Relaxed surfaces of NbSe3 (P21/m)

Miller indices refer to the conventional cell with roughly a = 10.0 Å, b = 3.5 Å, c = 15.5 Å, beta = 108.0°. A slab's termination, or an adsorbate's site, needn't be the most stable one. Unless it was free, the lattice is the bulk crystal's, which may come from another functional.

A (10-1) slab (6 Nb and 18 Se atoms), relaxed in RPBE:
24
Lattice="3.4946 0 0 0 15.7032 0 0 0 22.6906" pbc="T T F"
Se 2.621 14.249 7.307
Se 0.874 5.967 8.144
Se 0.874 8.7 8.167
Se 0.874 11.594 8.286
Se 0.874 3.472 8.361
Se 2.621 0.384 8.857
Nb 0.874 14.121 9.34
Nb 2.621 10.053 9.625
Nb 2.621 4.839 9.841
Se 2.621 7.428 10.828
Se 2.621 12.748 10.801
Se 2.621 2.349 11.047
Se 0.874 9.998 11.644
Se 0.874 4.918 11.863
Se 0.874 15.301 11.889
Nb 0.874 7.507 12.85
Nb 0.874 2.293 13.066
Nb 2.621 13.928 13.35
Se 0.874 11.962 13.833
Se 2.621 8.874 14.33
Se 2.621 0.752 14.404
Se 2.621 3.646 14.524
Se 2.621 6.379 14.546
Se 0.874 13.8 15.383

A (10-1) slab with C added as an adsorbate (1 C, 12 Nb and 36 Se atoms), relaxed in RPBE with the first 30 atoms held:
49
Lattice="6.9892 0 0 0 15.7032 0 0 0 22.6906" pbc="T T F"
Se 2.621 14.249 6.057
Se 6.116 14.249 6.057
Se 0.874 5.967 6.894
Se 4.368 5.967 6.894
Se 0.874 8.7 6.917
Se 4.368 8.7 6.917
Se 0.874 11.594 7.036
Se 4.368 11.594 7.036
Se 0.874 3.472 7.111
Se 4.368 3.472 7.111
Se 2.621 0.384 7.607
Se 6.116 0.384 7.607
Nb 0.874 14.121 8.09
Nb 4.368 14.121 8.09
Nb 2.621 10.053 8.375
Nb 6.116 10.053 8.375
Nb 2.621 4.839 8.591
Nb 6.116 4.839 8.591
Se 2.621 7.428 9.578
Se 6.116 7.428 9.578
Se 2.621 12.748 9.551
Se 6.116 12.748 9.551
Se 2.621 2.349 9.797
Se 6.116 2.349 9.797
Se 0.874 9.998 10.394
Se 4.368 9.998 10.394
Se 0.874 4.918 10.613
Se 4.368 4.918 10.613
Se 0.874 15.301 10.639
Se 4.368 15.301 10.639
Nb 0.873 7.531 11.563
Nb 4.369 7.531 11.563
Nb 0.756 2.247 11.789
Nb 4.486 2.247 11.789
Nb 6.116 13.913 12.107
Nb 2.621 13.979 12.122
Se 0.896 11.975 12.587
Se 4.346 11.975 12.587
Se 2.621 0.876 13.143
C 6.116 3.384 13.14
Se 6.116 8.862 13.123
Se 6.116 0.656 13.209
Se 2.621 8.801 13.18
Se 2.621 6.444 13.294
Se 6.116 6.53 13.352
Se 0.766 3.626 13.998
Se 4.476 3.626 13.998
Se 0.878 13.797 14.151
Se 4.364 13.797 14.151

A (10-1) slab (12 Nb and 36 Se atoms), relaxed in RPBE with the first 30 atoms held:
48
Lattice="6.9892 0 0 0 15.7032 0 0 0 22.6906" pbc="T T F"
Se 2.621 14.249 6.057
Se 6.116 14.249 6.057
Se 0.874 5.967 6.894
Se 4.368 5.967 6.894
Se 0.874 8.7 6.917
Se 4.368 8.7 6.917
Se 0.874 11.594 7.036
Se 4.368 11.594 7.036
Se 0.874 3.472 7.111
Se 4.368 3.472 7.111
Se 2.621 0.384 7.607
Se 6.116 0.384 7.607
Nb 0.874 14.121 8.09
Nb 4.368 14.121 8.09
Nb 2.621 10.053 8.375
Nb 6.116 10.053 8.375
Nb 2.621 4.839 8.591
Nb 6.116 4.839 8.591
Se 2.621 7.428 9.578
Se 6.116 7.428 9.578
Se 2.621 12.748 9.551
Se 6.116 12.748 9.551
Se 2.621 2.349 9.797
Se 6.116 2.349 9.797
Se 0.874 9.998 10.394
Se 4.368 9.998 10.394
Se 0.874 4.918 10.613
Se 4.368 4.918 10.613
Se 0.874 15.301 10.639
Se 4.368 15.301 10.639
Nb 0.873 7.516 11.57
Nb 4.368 7.516 11.57
Nb 0.874 2.282 11.84
Nb 4.368 2.282 11.84
Nb 2.621 13.959 12.109
Nb 6.116 13.96 12.11
Se 0.875 11.992 12.597
Se 4.367 11.992 12.597
Se 2.621 0.793 13.161
Se 6.116 0.798 13.166
Se 2.621 8.787 13.16
Se 6.116 8.792 13.154
Se 2.621 6.417 13.303
Se 6.116 6.42 13.311
Se 0.873 3.698 13.755
Se 4.369 3.698 13.755
Se 0.873 13.832 14.142
Se 4.368 13.832 14.142

A (10-1) slab with H added as an adsorbate (1 H, 12 Nb and 36 Se atoms), relaxed in RPBE with the first 30 atoms held:
49
Lattice="6.9892 0 0 0 15.7032 0 0 0 22.6906" pbc="T T F"
Se 2.621 14.249 6.057
Se 6.116 14.249 6.057
Se 0.874 5.967 6.894
Se 4.368 5.967 6.894
Se 0.874 8.7 6.917
Se 4.368 8.7 6.917
Se 0.874 11.594 7.036
Se 4.368 11.594 7.036
Se 0.874 3.472 7.111
Se 4.368 3.472 7.111
Se 2.621 0.384 7.607
Se 6.116 0.384 7.607
Nb 0.874 14.121 8.09
Nb 4.368 14.121 8.09
Nb 2.621 10.053 8.375
Nb 6.116 10.053 8.375
Nb 2.621 4.839 8.591
Nb 6.116 4.839 8.591
Se 2.621 7.428 9.578
Se 6.116 7.428 9.578
Se 2.621 12.748 9.551
Se 6.116 12.748 9.551
Se 2.621 2.349 9.797
Se 6.116 2.349 9.797
Se 0.874 9.998 10.394
Se 4.368 9.998 10.394
Se 0.874 4.918 10.613
Se 4.368 4.918 10.613
Se 0.874 15.301 10.639
Se 4.368 15.301 10.639
Nb 0.864 7.532 11.591
Nb 4.378 7.532 11.591
Nb 0.827 2.252 11.788
Nb 4.415 2.252 11.788
Nb 2.621 13.934 12.108
Nb 6.116 13.919 12.105
Se 0.876 11.96 12.577
Se 4.367 11.96 12.576
Se 2.621 0.74 13.14
Se 6.116 8.871 13.117
Se 2.621 8.951 13.065
Se 6.115 0.713 13.191
Se 2.621 3.748 13.2
Se 6.116 3.602 13.304
Se 6.116 6.391 13.295
Se 2.621 6.61 13.426
Se 0.874 13.778 14.144
Se 4.368 13.778 14.144
H 2.621 3.106 14.546

A (10-1) slab with H added as an adsorbate (1 H, 12 Nb and 36 Se atoms), relaxed in RPBE with the first 30 atoms held:
49
Lattice="6.9892 0 0 0 15.7032 0 0 0 22.6906" pbc="T T F"
Se 2.621 14.249 6.057
Se 6.116 14.249 6.057
Se 0.874 5.967 6.894
Se 4.368 5.967 6.894
Se 0.874 8.7 6.917
Se 4.368 8.7 6.917
Se 0.874 11.594 7.036
Se 4.368 11.594 7.036
Se 0.874 3.472 7.111
Se 4.368 3.472 7.111
Se 2.621 0.384 7.607
Se 6.116 0.384 7.607
Nb 0.874 14.121 8.09
Nb 4.368 14.121 8.09
Nb 2.621 10.053 8.375
Nb 6.116 10.053 8.375
Nb 2.621 4.839 8.591
Nb 6.116 4.839 8.591
Se 2.621 7.428 9.578
Se 6.116 7.428 9.578
Se 2.621 12.748 9.551
Se 6.116 12.748 9.551
Se 2.621 2.349 9.797
Se 6.116 2.349 9.797
Se 0.874 9.998 10.394
Se 4.368 9.998 10.394
Se 0.874 4.918 10.613
Se 4.368 4.918 10.613
Se 0.874 15.301 10.639
Se 4.368 15.301 10.639
Nb 0.881 7.546 11.593
Nb 4.361 7.546 11.593
Nb 0.905 2.247 11.793
Nb 4.337 2.247 11.793
Nb 2.621 13.92 12.101
Nb 6.115 13.922 12.104
Se 0.876 11.957 12.571
Se 4.366 11.957 12.571
H 6.119 4.826 12.684
Se 6.115 9.022 13.033
Se 6.115 0.715 13.148
Se 2.621 8.876 13.127
Se 2.621 0.717 13.177
Se 2.621 3.618 13.273
Se 2.621 6.384 13.282
Se 6.116 3.5 13.405
Se 6.115 6.743 13.513
Se 0.874 13.768 14.144
Se 4.368 13.768 14.144

A (10-1) slab with OH added as an adsorbate (1 H, 12 Nb, 1 O and 36 Se atoms), relaxed in RPBE with the first 30 atoms held:
50
Lattice="6.9892 0 0 0 15.7032 0 0 0 22.6906" pbc="T T F"
Se 2.621 14.249 6.057
Se 6.116 14.249 6.057
Se 0.874 5.967 6.894
Se 4.368 5.967 6.894
Se 0.874 8.7 6.917
Se 4.368 8.7 6.917
Se 0.874 11.594 7.036
Se 4.368 11.594 7.036
Se 0.874 3.472 7.111
Se 4.368 3.472 7.111
Se 2.621 0.384 7.607
Se 6.116 0.384 7.607
Nb 0.874 14.121 8.09
Nb 4.368 14.121 8.09
Nb 2.621 10.053 8.375
Nb 6.116 10.053 8.375
Nb 2.621 4.839 8.591
Nb 6.116 4.839 8.591
Se 2.621 7.428 9.578
Se 6.116 7.428 9.578
Se 2.621 12.748 9.551
Se 6.116 12.748 9.551
Se 2.621 2.349 9.797
Se 6.116 2.349 9.797
Se 0.874 9.998 10.394
Se 4.368 9.998 10.394
Se 0.874 4.918 10.613
Se 4.368 4.918 10.613
Se 0.874 15.301 10.639
Se 4.368 15.301 10.639
Nb 0.873 7.523 11.592
Nb 4.368 7.521 11.602
Nb 0.866 2.323 11.817
Nb 4.373 2.324 11.805
Nb 2.563 13.955 12.196
Nb 6.152 13.957 12.175
Se 4.359 12.024 12.626
Se 0.863 12.061 12.628
Se 2.636 0.799 13.12
Se 6.11 0.802 13.134
Se 2.619 8.905 13.062
Se 6.117 8.908 13.059
Se 2.622 3.682 13.261
Se 6.112 3.687 13.262
Se 2.619 6.408 13.294
Se 6.116 6.407 13.294
Se 4.379 13.849 14.177
Se 0.88 14.023 14.361
H 1.399 0.522 15.286
O 0.818 15.507 15.608

A (10-1) slab with OH added as an adsorbate (1 H, 12 Nb, 1 O and 36 Se atoms), relaxed in RPBE with the first 30 atoms held:
50
Lattice="6.9892 0 0 0 15.7032 0 0 0 22.6906" pbc="T T F"
Se 2.621 14.249 6.057
Se 6.116 14.249 6.057
Se 0.874 5.967 6.894
Se 4.368 5.967 6.894
Se 0.874 8.7 6.917
Se 4.368 8.7 6.917
Se 0.874 11.594 7.036
Se 4.368 11.594 7.036
Se 0.874 3.472 7.111
Se 4.368 3.472 7.111
Se 2.621 0.384 7.607
Se 6.116 0.384 7.607
Nb 0.874 14.121 8.09
Nb 4.368 14.121 8.09
Nb 2.621 10.053 8.375
Nb 6.116 10.053 8.375
Nb 2.621 4.839 8.591
Nb 6.116 4.839 8.591
Se 2.621 7.428 9.578
Se 6.116 7.428 9.578
Se 2.621 12.748 9.551
Se 6.116 12.748 9.551
Se 2.621 2.349 9.797
Se 6.116 2.349 9.797
Se 0.874 9.998 10.394
Se 4.368 9.998 10.394
Se 0.874 4.918 10.613
Se 4.368 4.918 10.613
Se 0.874 15.301 10.639
Se 4.368 15.301 10.639
Nb 0.874 7.54 11.588
Nb 4.368 7.542 11.601
Nb 0.873 2.165 11.713
Nb 4.368 2.285 11.835
Nb 2.632 13.939 12.111
Nb 6.104 13.939 12.111
Se 0.874 11.981 12.578
Se 4.368 11.966 12.579
Se 2.596 8.953 13.038
Se 6.141 8.952 13.038
Se 2.634 0.745 13.151
Se 6.103 0.745 13.151
O 0.873 3.188 13.438
Se 2.649 6.5 13.357
Se 6.087 6.499 13.356
Se 3.211 3.833 13.699
Se 5.523 3.832 13.7
Se 0.874 13.806 14.138
Se 4.368 13.781 14.149
H 0.873 2.616 14.227

A (10-1) slab with OH added as an adsorbate (1 H, 12 Nb, 1 O and 36 Se atoms), relaxed in RPBE with the first 30 atoms held:
50
Lattice="6.9892 0 0 0 15.7032 0 0 0 22.6906" pbc="T T F"
Se 2.621 14.249 6.057
Se 6.116 14.249 6.057
Se 0.874 5.967 6.894
Se 4.368 5.967 6.894
Se 0.874 8.7 6.917
Se 4.368 8.7 6.917
Se 0.874 11.594 7.036
Se 4.368 11.594 7.036
Se 0.874 3.472 7.111
Se 4.368 3.472 7.111
Se 2.621 0.384 7.607
Se 6.116 0.384 7.607
Nb 0.874 14.121 8.09
Nb 4.368 14.121 8.09
Nb 2.621 10.053 8.375
Nb 6.116 10.053 8.375
Nb 2.621 4.839 8.591
Nb 6.116 4.839 8.591
Se 2.621 7.428 9.578
Se 6.116 7.428 9.578
Se 2.621 12.748 9.551
Se 6.116 12.748 9.551
Se 2.621 2.349 9.797
Se 6.116 2.349 9.797
Se 0.874 9.998 10.394
Se 4.368 9.998 10.394
Se 0.874 4.918 10.613
Se 4.368 4.918 10.613
Se 0.874 15.301 10.639
Se 4.368 15.301 10.639
Nb 0.886 7.53 11.594
Nb 4.356 7.53 11.594
Nb 0.924 2.26 11.788
Nb 4.318 2.26 11.789
Nb 2.621 13.923 12.107
Nb 6.116 13.937 12.113
Se 0.87 11.965 12.578
Se 4.372 11.965 12.578
Se 6.116 0.76 13.145
Se 6.116 3.747 13.144
Se 2.621 8.88 13.108
Se 6.115 8.934 13.08
Se 2.621 0.717 13.198
Se 2.622 3.608 13.315
Se 2.62 6.387 13.297
Se 6.116 6.573 13.396
Se 0.874 13.781 14.147
Se 4.368 13.78 14.147
O 6.122 3.416 14.973
H 6.115 2.439 15.058

A (10-1) slab with O added as an adsorbate (12 Nb, 1 O and 36 Se atoms), relaxed in RPBE with the first 30 atoms held:
49
Lattice="6.9892 0 0 0 15.7032 0 0 0 22.6906" pbc="T T F"
Se 2.621 14.249 6.057
Se 6.116 14.249 6.057
Se 0.874 5.967 6.894
Se 4.368 5.967 6.894
Se 0.874 8.7 6.917
Se 4.368 8.7 6.917
Se 0.874 11.594 7.036
Se 4.368 11.594 7.036
Se 0.874 3.472 7.111
Se 4.368 3.472 7.111
Se 2.621 0.384 7.607
Se 6.116 0.384 7.607
Nb 0.874 14.121 8.09
Nb 4.368 14.121 8.09
Nb 2.621 10.053 8.375
Nb 6.116 10.053 8.375
Nb 2.621 4.839 8.591
Nb 6.116 4.839 8.591
Se 2.621 7.428 9.578
Se 6.116 7.428 9.578
Se 2.621 12.748 9.551
Se 6.116 12.748 9.551
Se 2.621 2.349 9.797
Se 6.116 2.349 9.797
Se 0.874 9.998 10.394
Se 4.368 9.998 10.394
Se 0.874 4.918 10.613
Se 4.368 4.918 10.613
Se 0.874 15.301 10.639
Se 4.368 15.301 10.639
Nb 0.874 7.53 11.588
Nb 4.368 7.53 11.606
Nb 0.873 2.221 11.826
Nb 4.366 2.272 11.842
Nb 2.622 13.941 12.108
Nb 6.113 13.942 12.108
Se 0.873 11.978 12.582
Se 4.368 11.972 12.581
Se 2.595 8.929 13.039
Se 6.142 8.926 13.042
Se 2.635 0.745 13.177
Se 6.101 0.745 13.176
O 0.869 3.318 13.205
Se 2.653 6.46 13.351
Se 6.083 6.46 13.35
Se 3.205 3.797 13.753
Se 5.524 3.795 13.756
Se 0.873 13.813 14.137
Se 4.368 13.793 14.141

A (10-1) slab (12 Nb and 36 Se atoms), relaxed in RPBE with the first 30 atoms held:
48
Lattice="6.9892 0 0 0 15.7032 0 0 0 22.6906" pbc="T T F"
Se 2.621 14.249 6.057
Se 6.116 14.249 6.057
Se 0.874 5.967 6.894
Se 4.368 5.967 6.894
Se 0.874 8.7 6.917
Se 4.368 8.7 6.917
Se 0.874 11.594 7.036
Se 4.368 11.594 7.036
Se 0.874 3.472 7.111
Se 4.368 3.472 7.111
Se 2.621 0.384 7.607
Se 6.116 0.384 7.607
Nb 0.874 14.121 8.09
Nb 4.368 14.121 8.09
Nb 2.621 10.053 8.375
Nb 6.116 10.053 8.375
Nb 2.621 4.839 8.591
Nb 6.116 4.839 8.591
Se 2.621 7.428 9.578
Se 6.116 7.428 9.578
Se 2.621 12.748 9.551
Se 6.116 12.748 9.551
Se 2.621 2.349 9.797
Se 6.116 2.349 9.797
Se 0.874 9.998 10.394
Se 4.368 9.998 10.394
Se 0.874 4.918 10.613
Se 4.368 4.918 10.613
Se 0.874 15.301 10.639
Se 4.368 15.301 10.639
Nb 0.874 7.508 11.6
Nb 4.368 7.508 11.6
Nb 0.874 2.294 11.815
Nb 4.368 2.294 11.815
Nb 2.621 13.929 12.102
Nb 6.116 13.928 12.102
Se 0.874 11.964 12.578
Se 4.368 11.964 12.575
Se 2.621 8.876 13.08
Se 6.115 8.876 13.08
Se 2.622 0.754 13.154
Se 6.115 0.754 13.154
Se 2.621 3.646 13.27
Se 6.116 3.646 13.27
Se 2.621 6.378 13.292
Se 6.116 6.378 13.292
Se 0.874 13.8 14.136
Se 4.368 13.796 14.135

A (10-1) slab with CO added as an adsorbate (1 C, 12 Nb, 1 O and 36 Se atoms), relaxed in RPBE with the first 30 atoms held:
50
Lattice="6.9892 0 0 0 15.7032 0 0 0 22.6906" pbc="T T F"
Se 2.621 14.249 6.057
Se 6.116 14.249 6.057
Se 0.874 5.967 6.894
Se 4.368 5.967 6.894
Se 0.874 8.7 6.917
Se 4.368 8.7 6.917
Se 0.874 11.594 7.036
Se 4.368 11.594 7.036
Se 0.874 3.472 7.111
Se 4.368 3.472 7.111
Se 2.621 0.384 7.607
Se 6.116 0.384 7.607
Nb 0.874 14.121 8.09
Nb 4.368 14.121 8.09
Nb 2.621 10.053 8.375
Nb 6.116 10.053 8.375
Nb 2.621 4.839 8.591
Nb 6.116 4.839 8.591
Se 2.621 7.428 9.578
Se 6.116 7.428 9.578
Se 2.621 12.748 9.551
Se 6.116 12.748 9.551
Se 2.621 2.349 9.797
Se 6.116 2.349 9.797
Se 0.874 9.998 10.394
Se 4.368 9.998 10.394
Se 0.874 4.918 10.613
Se 4.368 4.918 10.613
Se 0.874 15.301 10.639
Se 4.368 15.301 10.639
Nb 0.874 7.508 11.6
Nb 4.368 7.508 11.6
Nb 0.873 2.294 11.815
Nb 4.369 2.294 11.815
Nb 2.621 13.929 12.103
Nb 6.116 13.929 12.103
Se 0.874 11.966 12.579
Se 4.368 11.965 12.577
Se 2.621 8.874 13.08
Se 6.116 8.875 13.081
Se 2.621 0.754 13.152
Se 6.116 0.753 13.154
Se 2.621 3.648 13.272
Se 6.116 3.648 13.272
Se 2.621 6.377 13.294
Se 6.116 6.379 13.294
Se 0.874 13.799 14.137
Se 4.368 13.799 14.136
C 2.032 0.957 17.577
O 2.429 1.951 17.968

A (10-1) slab with N added as an adsorbate (1 N, 12 Nb and 36 Se atoms), relaxed in RPBE with the first 30 atoms held:
49
Lattice="6.9892 0 0 0 15.7032 0 0 0 22.6906" pbc="T T F"
Se 2.621 14.249 6.057
Se 6.116 14.249 6.057
Se 0.874 5.967 6.894
Se 4.368 5.967 6.894
Se 0.874 8.7 6.917
Se 4.368 8.7 6.917
Se 0.874 11.594 7.036
Se 4.368 11.594 7.036
Se 0.874 3.472 7.111
Se 4.368 3.472 7.111
Se 2.621 0.384 7.607
Se 6.116 0.384 7.607
Nb 0.874 14.121 8.09
Nb 4.368 14.121 8.09
Nb 2.621 10.053 8.375
Nb 6.116 10.053 8.375
Nb 2.621 4.839 8.591
Nb 6.116 4.839 8.591
Se 2.621 7.428 9.578
Se 6.116 7.428 9.578
Se 2.621 12.748 9.551
Se 6.116 12.748 9.551
Se 2.621 2.349 9.797
Se 6.116 2.349 9.797
Se 0.874 9.998 10.394
Se 4.368 9.998 10.394
Se 0.874 4.918 10.613
Se 4.368 4.918 10.613
Se 0.874 15.301 10.639
Se 4.368 15.301 10.639
Nb 0.881 7.513 11.572
Nb 4.347 7.503 11.589
Nb 0.69 2.183 11.866
Nb 4.474 2.396 11.976
Nb 2.632 13.921 12.104
Nb 6.114 13.895 12.111
Se 0.887 11.938 12.565
Se 4.364 11.93 12.566
N 6.314 3.317 12.672
Se 6.133 8.8 13.141
Se 2.63 8.851 13.095
Se 2.625 0.756 13.187
Se 2.39 3.623 13.202
Se 6.109 0.608 13.267
Se 2.573 6.332 13.256
Se 6.071 6.446 13.336
Se 4.361 13.747 14.137
Se 0.885 13.759 14.134
Se 5.324 3.498 14.22

A (10-1) slab with H added as an adsorbate (1 H, 12 Nb and 36 Se atoms), relaxed in r2SCAN with the first 24 atoms held:
49
Lattice="6.9892 0 0 0 15.7032 0 0 0 22.6503" pbc="T T F"
Se 2.621 14.229 6.102
Se 6.116 14.229 6.102
Se 0.874 5.941 6.923
Se 4.368 5.941 6.923
Se 0.874 8.685 6.954
Se 4.368 8.685 6.954
Se 0.874 3.485 7.146
Se 4.368 3.485 7.146
Se 0.874 11.584 7.062
Se 4.368 11.584 7.062
Se 2.621 0.351 7.609
Se 6.116 0.351 7.609
Nb 0.874 14.101 8.107
Nb 4.368 14.101 8.107
Nb 2.621 10.046 8.365
Nb 6.116 10.046 8.365
Nb 2.621 4.838 8.608
Nb 6.116 4.838 8.608
Se 2.621 12.746 9.545
Se 6.116 12.746 9.545
Se 2.621 7.421 9.555
Se 6.116 7.421 9.555
Se 2.621 2.351 9.79
Se 6.116 2.351 9.79
Se 0.867 10.002 10.355
Se 4.375 10.002 10.355
Se 0.877 4.933 10.61
Se 4.365 4.933 10.61
Se 0.866 15.293 10.605
Se 4.376 15.293 10.605
Nb 0.863 7.542 11.535
Nb 4.379 7.542 11.535
Nb 0.823 2.254 11.756
Nb 4.419 2.254 11.756
Nb 2.621 13.948 12.051
Nb 6.115 13.929 12.052
Se 0.877 11.987 12.537
Se 4.365 11.987 12.537
Se 2.621 8.944 12.99
Se 6.116 8.868 13.041
Se 2.621 0.747 13.075
Se 6.115 0.714 13.123
Se 2.621 3.748 13.142
Se 6.116 3.612 13.231
Se 6.116 6.427 13.23
Se 2.621 6.629 13.343
Se 0.876 13.794 14.06
Se 4.366 13.794 14.06
H 2.621 3.107 14.469

A (10-1) slab with H added as an adsorbate (1 H, 12 Nb and 36 Se atoms), relaxed in r2SCAN with the first 24 atoms held:
49
Lattice="6.9892 0 0 0 15.7032 0 0 0 22.6503" pbc="T T F"
Se 2.621 14.229 6.102
Se 6.116 14.229 6.102
Se 0.874 5.941 6.923
Se 4.368 5.941 6.923
Se 0.874 8.685 6.954
Se 4.368 8.685 6.954
Se 0.874 3.485 7.146
Se 4.368 3.485 7.146
Se 0.874 11.584 7.062
Se 4.368 11.584 7.062
Se 2.621 0.351 7.609
Se 6.116 0.351 7.609
Nb 0.874 14.101 8.107
Nb 4.368 14.101 8.107
Nb 2.621 10.046 8.365
Nb 6.116 10.046 8.365
Nb 2.621 4.838 8.608
Nb 6.116 4.838 8.608
Se 2.621 12.746 9.545
Se 6.116 12.746 9.545
Se 2.621 7.421 9.555
Se 6.116 7.421 9.555
Se 2.621 2.351 9.79
Se 6.116 2.351 9.79
Se 0.884 10.006 10.351
Se 4.358 10.006 10.351
Se 0.868 4.93 10.614
Se 4.374 4.93 10.614
Se 0.879 15.286 10.604
Se 4.363 15.286 10.604
Nb 0.882 7.556 11.533
Nb 4.36 7.556 11.533
Nb 0.911 2.245 11.762
Nb 4.331 2.245 11.762
Nb 2.621 13.926 12.048
Nb 6.116 13.931 12.048
Se 0.875 11.98 12.531
Se 4.367 11.98 12.531
H 6.116 4.817 12.634
Se 6.116 9.009 12.957
Se 2.621 0.712 13.11
Se 6.116 0.72 13.081
Se 2.621 8.872 13.053
Se 2.621 3.622 13.2
Se 2.621 6.433 13.22
Se 6.116 3.504 13.337
Se 6.116 6.754 13.422
Se 0.872 13.78 14.061
Se 4.37 13.78 14.061

A (10-1) slab with N added as an adsorbate (1 N, 12 Nb and 36 Se atoms), relaxed in r2SCAN with the first 24 atoms held:
49
Lattice="6.9892 0 0 0 15.7032 0 0 0 22.6503" pbc="T T F"
Se 2.621 14.229 6.102
Se 6.116 14.229 6.102
Se 0.874 5.941 6.923
Se 4.368 5.941 6.923
Se 0.874 8.685 6.954
Se 4.368 8.685 6.954
Se 0.874 3.485 7.146
Se 4.368 3.485 7.146
Se 0.874 11.584 7.062
Se 4.368 11.584 7.062
Se 2.621 0.351 7.609
Se 6.116 0.351 7.609
Nb 0.874 14.101 8.107
Nb 4.368 14.101 8.107
Nb 2.621 10.046 8.365
Nb 6.116 10.046 8.365
Nb 2.621 4.838 8.608
Nb 6.116 4.838 8.608
Se 2.621 12.746 9.545
Se 6.116 12.746 9.545
Se 2.621 7.421 9.555
Se 6.116 7.421 9.555
Se 2.621 2.351 9.79
Se 6.116 2.351 9.79
Se 0.871 9.98 10.33
Se 4.371 9.98 10.33
Se 0.872 4.938 10.593
Se 4.37 4.938 10.593
Se 0.92 15.265 10.695
Se 4.322 15.265 10.695
Nb 0.897 7.519 11.574
Nb 4.345 7.519 11.574
Nb 0.938 2.408 11.801
Nb 4.303 2.408 11.801
Nb 6.116 13.91 12.05
Nb 2.621 13.775 12.155
Se 0.823 11.864 12.486
Se 4.419 11.864 12.486
N 2.621 1.539 12.59
Se 2.621 8.992 12.879
Se 6.116 8.877 12.989
Se 6.116 0.811 13.068
Se 6.116 3.693 13.236
Se 2.621 6.334 13.239
Se 6.116 6.406 13.226
Se 2.621 3.852 13.277
Se 2.621 0.2 13.811
Se 0.819 13.643 14.077
Se 4.423 13.643 14.077

A (10-1) slab with N added as an adsorbate (1 N, 12 Nb and 36 Se atoms), relaxed in r2SCAN with the first 24 atoms held:
49
Lattice="6.9892 0 0 0 15.7032 0 0 0 22.6503" pbc="T T F"
Se 2.621 14.229 6.102
Se 6.116 14.229 6.102
Se 0.874 5.941 6.923
Se 4.368 5.941 6.923
Se 0.874 8.685 6.954
Se 4.368 8.685 6.954
Se 0.874 3.485 7.146
Se 4.368 3.485 7.146
Se 0.874 11.584 7.062
Se 4.368 11.584 7.062
Se 2.621 0.351 7.609
Se 6.116 0.351 7.609
Nb 0.874 14.101 8.107
Nb 4.368 14.101 8.107
Nb 2.621 10.046 8.365
Nb 6.116 10.046 8.365
Nb 2.621 4.838 8.608
Nb 6.116 4.838 8.608
Se 2.621 12.746 9.545
Se 6.116 12.746 9.545
Se 2.621 7.421 9.555
Se 6.116 7.421 9.555
Se 2.621 2.351 9.79
Se 6.116 2.351 9.79
Se 0.894 9.97 10.309
Se 4.377 10.01 10.365
Se 0.872 4.933 10.594
Se 4.368 4.938 10.593
Se 0.87 15.328 10.62
Se 4.388 15.244 10.683
Nb 0.877 7.521 11.534
Nb 4.368 7.525 11.54
Nb 0.857 2.328 11.778
Nb 4.359 2.329 11.765
Nb 2.535 13.95 12.104
Nb 6.237 13.895 12.19
Se 0.881 11.897 12.555
Se 4.348 12.051 12.58
Se 2.622 8.879 12.998
Se 6.12 8.882 12.998
Se 2.616 0.812 13.086
Se 6.102 0.82 13.078
Se 2.614 3.685 13.191
Se 6.099 3.673 13.195
Se 2.62 6.423 13.225
Se 6.114 6.446 13.232
N 6.951 12.765 13.951
Se 4.327 13.894 14.048
Se 0.991 14.303 14.183

A (10-1) slab (12 Nb and 36 Se atoms), relaxed in r2SCAN with the first 24 atoms held:
48
Lattice="6.9892 0 0 0 15.7032 0 0 0 22.6503" pbc="T T F"
Se 2.621 14.229 6.102
Se 6.116 14.229 6.102
Se 0.874 5.941 6.923
Se 4.368 5.941 6.923
Se 0.874 8.685 6.954
Se 4.368 8.685 6.954
Se 0.874 3.485 7.146
Se 4.368 3.485 7.146
Se 0.874 11.584 7.062
Se 4.368 11.584 7.062
Se 2.621 0.351 7.609
Se 6.116 0.351 7.609
Nb 0.874 14.101 8.107
Nb 4.368 14.101 8.107
Nb 2.621 10.046 8.365
Nb 6.116 10.046 8.365
Nb 2.621 4.838 8.608
Nb 6.116 4.838 8.608
Se 2.621 12.746 9.545
Se 6.116 12.746 9.545
Se 2.621 7.421 9.555
Se 6.116 7.421 9.555
Se 2.621 2.351 9.79
Se 6.116 2.351 9.79
Se 0.874 9.996 10.36
Se 4.368 9.996 10.36
Se 0.874 4.926 10.595
Se 4.368 4.926 10.595
Se 0.874 15.3 10.603
Se 4.368 15.3 10.603
Nb 0.873 7.509 11.543
Nb 4.369 7.509 11.543
Nb 0.874 2.301 11.785
Nb 4.367 2.301 11.785
Nb 2.621 13.945 12.045
Nb 6.116 13.945 12.045
Se 0.873 11.995 12.532
Se 4.368 11.995 12.532
Se 2.621 8.862 13.003
Se 6.116 8.861 13.005
Se 2.621 0.763 13.084
Se 6.116 0.763 13.086
Se 2.621 3.663 13.195
Se 6.116 3.664 13.195
Se 2.621 6.405 13.225
Se 6.116 6.402 13.225
Se 0.874 13.819 14.047
Se 4.368 13.819 14.047
